Relaxed surfaces of Mg3Li2Si2 (R-3m)

Miller indices refer to the conventional cell with roughly a = 4.5 Å, c = 21.4 Å. A slab's termination, or an adsorbate's site, needn't be the most stable one. Unless it was free, the lattice is the bulk crystal's, which may come from another functional.

A (01-12) slab (16 Li, 24 Mg and 16 Si atoms), relaxed in r2SCAN with the first 26 atoms held:
56
Lattice="7.7522 0 0 0 8.8602 0 0 0 28.8071" pbc="T T F"
Li 4.974 0 11.608
Li 4.974 4.43 11.608
Mg 1.433 2.215 11.725
Mg 1.433 6.645 11.725
Si 7.665 0 12.548
Si 7.665 4.43 12.548
Si 4.042 2.215 12.637
Si 4.042 6.645 12.637
Mg 2.522 0 13.46
Mg 2.522 4.43 13.46
Li 6.733 2.215 13.577
Li 6.733 6.645 13.577
Mg 5.221 0 14.404
Mg 5.221 4.43 14.404
Li 3.708 2.215 15.23
Li 3.708 6.645 15.23
Mg 0.167 0 15.347
Mg 0.167 4.43 15.347
Si 6.399 2.215 16.17
Si 6.399 6.645 16.17
Si 2.776 0 16.259
Si 2.776 4.43 16.259
Mg 1.256 2.215 17.082
Mg 1.256 6.645 17.082
Li 5.467 0 17.199
Li 5.467 4.43 17.199
Li 6.228 2.531 7.826
Li 6.228 6.329 7.826
Mg 2.754 0 8.043
Mg 7.595 0 8.066
Mg 2.528 4.43 8.276
Si 5.201 0 8.938
Si 1.195 2.147 8.863
Si 1.195 6.713 8.863
Si 5.106 4.43 9.031
Li 7.723 4.43 9.673
Mg 3.791 2.223 9.838
Mg 3.791 6.637 9.838
Li 1.23 0 10.347
Mg 6.544 2.028 10.643
Mg 6.544 6.833 10.643
Mg 3.897 2.403 18.164
Mg 3.897 6.458 18.164
Li 1.459 4.43 18.46
Mg 6.65 2.207 18.969
Mg 6.65 6.654 18.969
Li 2.718 0 19.134
Si 5.336 0 19.776
Si 1.494 2.283 19.944
Si 5.24 4.43 19.869
Si 1.494 6.577 19.944
Mg 0.161 0 20.531
Mg 2.846 4.43 20.741
Mg 7.687 4.43 20.764
Li 4.213 1.899 20.981
Li 4.213 6.961 20.981

A (01-12) slab (8 Li, 12 Mg and 8 Si atoms), relaxed in r2SCAN with the first 11 atoms held:
28
Lattice="4.4301 0 0 0 7.7522 0 0 0 27.9809" pbc="T T F"
Li 0 4.974 11.608
Mg 2.215 1.433 11.725
Si 0 7.665 12.548
Si 2.215 4.042 12.637
Mg 0 2.522 13.46
Li 2.215 6.733 13.577
Mg 0 5.221 14.404
Li 2.215 3.708 15.23
Mg 0 0.167 15.347
Si 2.215 6.399 16.17
Si 0 2.776 16.259
Li 2.215 5.371 7.557
Mg 0 7.468 7.746
Mg 0 2.673 8.037
Si 2.215 1.146 8.738
Si 0 5.13 8.928
Mg 2.215 3.701 9.903
Li 0 0.775 10.209
Mg 2.215 6.531 10.552
Mg 2.215 1.25 17.136
Li 0 5.454 17.209
Mg 2.215 3.936 18.109
Mg 2.215 6.631 18.978
Li 0 2.613 19.218
Si 0 5.199 19.802
Si 2.215 1.442 19.859
Mg 0 0.099 20.525
Li 2.215 3.987 20.955

A (0001) slab (4 Li, 6 Mg and 4 Si atoms), relaxed in r2SCAN:
14
Lattice="4.4301 0 0 -2.2151 3.8366 0 0 0 27.356" pbc="T T F"
Mg 0 0 7.221
Si 2.215 1.279 8.239
Li 0 2.558 8.806
Mg 0 0 10.033
Li 2.215 1.279 11.18
Si 0 2.558 11.706
Mg 0 0 12.883
Mg 0 2.558 14.473
Si 0 0 15.65
Li 2.215 1.279 16.176
Mg 0 2.558 17.323
Li 0 0 18.55
Si 2.215 1.279 19.117
Mg 0 2.558 20.135

A (01-15) slab (8 Li, 12 Mg and 8 Si atoms), relaxed in r2SCAN with the first 12 atoms held:
28
Lattice="4.4301 0 0 2.2151 9.7181 0 0 0 25.0032" pbc="T T F"
Si 2.215 7.629 10.246
Li 4.43 6.381 10.854
Mg 2.215 4.669 11.057
Li 4.43 2.958 11.26
Si 2.215 1.71 11.868
Mg 2.215 9.71 12.065
Mg 2.215 6.822 12.938
Si 4.43 5.104 13.136
Li 2.215 3.856 13.743
Mg 4.43 2.145 13.946
Li 2.215 0.434 14.149
Si 2.215 8.904 14.757
Mg 4.43 1.905 7.19
Si 2.215 0.411 7.429
Li 2.215 9.053 8.009
Li 2.215 5.3 8.225
Mg 4.43 7.194 8.32
Si 4.43 4.246 8.879
Mg 2.215 2.518 9.139
Mg 4.43 9.423 10.047
Mg 4.43 7.11 14.956
Mg 4.43 4.296 15.865
Si 2.215 2.568 16.124
Mg 4.43 9.338 16.684
Li 4.43 1.514 16.778
Li 2.215 7.48 16.994
Si 4.43 6.403 17.574
Mg 2.215 4.909 17.813

A (11-20) slab (10 Li, 15 Mg and 10 Si atoms), relaxed in r2SCAN:
35
Lattice="7.6732 0 0 2.5577 7.3181 0 0 0 23.1802" pbc="T T F"
Li 4.852 1.006 6.685
Li 5.379 6.312 6.685
Si 2.39 1.652 7.14
Si 7.841 5.666 7.14
Mg 7.715 2.979 7.224
Mg 2.515 4.339 7.224
Mg 0 0 7.499
Mg 3.837 0 9.132
Si 6.313 1.719 9.287
Si 3.918 5.599 9.287
Li 1.279 1.311 9.449
Mg 3.807 2.821 9.361
Mg 6.424 4.497 9.361
Li 8.952 6.007 9.449
Mg 0 0 11.59
Li 5.032 1.04 11.59
Si 2.529 1.711 11.59
Mg 7.636 2.89 11.59
Mg 2.595 4.428 11.59
Si 7.702 5.608 11.59
Li 5.199 6.278 11.59
Li 1.279 1.311 13.732
Li 8.952 6.007 13.732
Mg 3.807 2.821 13.819
Mg 6.424 4.497 13.819
Si 6.313 1.719 13.893
Si 3.918 5.599 13.893
Mg 3.837 0 14.048
Mg 0 0 15.681
Si 2.39 1.652 16.04
Mg 7.715 2.979 15.956
Mg 2.515 4.339 15.956
Si 7.841 5.666 16.04
Li 4.852 1.006 16.495
Li 5.379 6.312 16.495
